Relaxed structures: Si0.1875Ge0.8125/Ge on Si0.0625Ge0.9375(001)

Each layer is strained to the substrate's lattice, and an alloy is one quasirandom cell.

A superlattice of the two layers (Ge87Si9), relaxed in r2SCAN:
96
Lattice="7.9719 0 0 0 7.9719 0 0 0 33.7303" pbc="T T T"
Ge 0 3.985 0.695
Ge 3.986 3.985 0.708
Ge 4.011 7.971 0.736
Ge 7.946 7.971 0.724
Ge 1.986 0.027 2.128
Ge 1.985 3.958 2.118
Ge 5.986 4.013 2.115
Si 5.986 7.946 2.116
Si 1.982 1.998 3.506
Ge 5.99 1.966 3.474
Ge 1.982 5.974 3.506
Si 5.989 6.005 3.475
Ge 0.019 1.994 4.906
Ge 3.967 1.995 4.856
Ge 4.021 5.979 4.855
Ge 7.935 5.979 4.905
Ge 3.986 0.001 6.261
Si 7.971 0.001 6.262
Ge 4.018 3.987 6.279
Si 7.942 3.986 6.279
Ge 6.008 0.005 7.641
Ge 1.965 3.99 7.643
Si 6.007 3.982 7.64
Ge 1.964 7.967 7.641
Ge 5.99 2.022 9.028
Ge 5.99 5.951 9.028
Ge 1.984 1.989 9.06
Ge 1.984 5.983 9.061
Ge 4.001 1.992 10.451
Ge 7.958 1.992 10.47
Ge 3.993 5.978 10.451
Ge 7.967 5.978 10.47
Ge 0 3.985 11.874
Ge 3.987 3.985 11.864
Ge 4.02 7.971 11.878
Ge 7.938 7.971 11.888
Ge 1.994 0.027 13.271
Ge 1.994 3.958 13.282
Ge 5.978 4.013 13.283
Si 5.978 7.946 13.28
Ge 5.978 1.965 14.639
Si 5.977 6.006 14.64
Si 1.995 1.989 14.659
Ge 1.994 5.981 14.659
Ge 0.024 1.988 16.037
Ge 3.963 1.988 16.035
Ge 4.017 5.986 16.035
Ge 7.94 5.986 16.037
Ge 3.992 3.987 17.448
Ge 0 0.001 17.462
Ge 3.986 0.001 17.458
Ge 7.966 3.987 17.451
Ge 5.977 0.006 18.874
Ge 1.995 3.992 18.862
Ge 5.977 3.981 18.872
Ge 1.995 7.967 18.873
Ge 1.993 1.995 20.279
Ge 5.979 1.994 20.291
Ge 1.993 5.977 20.288
Ge 5.979 5.979 20.282
Ge 0.002 1.994 21.701
Ge 3.984 1.994 21.701
Ge 3.987 5.978 21.701
Ge 7.971 5.978 21.701
Ge 0.001 0 23.116
Ge 3.985 0 23.116
Ge 0 3.986 23.117
Ge 3.986 3.986 23.118
Ge 1.993 0 24.533
Ge 5.979 0 24.533
Ge 1.993 3.986 24.533
Ge 5.979 3.986 24.533
Ge 1.993 1.993 25.948
Ge 5.979 1.993 25.949
Ge 1.993 5.979 25.948
Ge 5.979 5.978 25.949
Ge 0 1.993 27.365
Ge 3.985 1.993 27.364
Ge 0.001 5.978 27.365
Ge 3.985 5.978 27.364
Ge 0 0 28.78
Ge 3.986 0 28.778
Ge 0.001 3.986 28.783
Ge 3.984 3.986 28.782
Ge 1.994 0.001 30.194
Ge 1.994 3.984 30.205
Ge 5.978 3.987 30.196
Ge 5.978 7.97 30.194
Ge 1.994 1.986 31.623
Ge 5.977 1.992 31.606
Ge 1.994 5.985 31.614
Ge 5.977 5.979 31.615
Ge 3.995 1.986 33.034
Ge 7.962 1.986 33.026
Ge 0.002 5.984 33.026
Ge 3.984 5.984 33.034
